Relaxed structures from a DFT study of gaseous ReBr; name: rhenium monobromide

They can include metastable forms and fragments. An ion may have rearranged or come apart. Learned potentials proposed many of the starting structures.

The neutral form of ReBr (1 Br and 1 Re atoms, septet), relaxed in ωB97X-D3(BJ):
2
pbc="F F F"
Re 0.785 0.96 0.113
Br -0.785 -0.96 -0.113

The cation of ReBr (1 Br and 1 Re atoms, charge +1, sextet), relaxed in ωB97X-D3(BJ):
2
pbc="F F F"
Re 0.751 0.871 0.072
Br -0.751 -0.871 -0.072

The anion of ReBr (1 Br and 1 Re atoms, charge -1, sextet), relaxed in ωB97X-D3(BJ):
2
pbc="F F F"
Re 0.847 0.981 0.081
Br -0.847 -0.981 -0.081
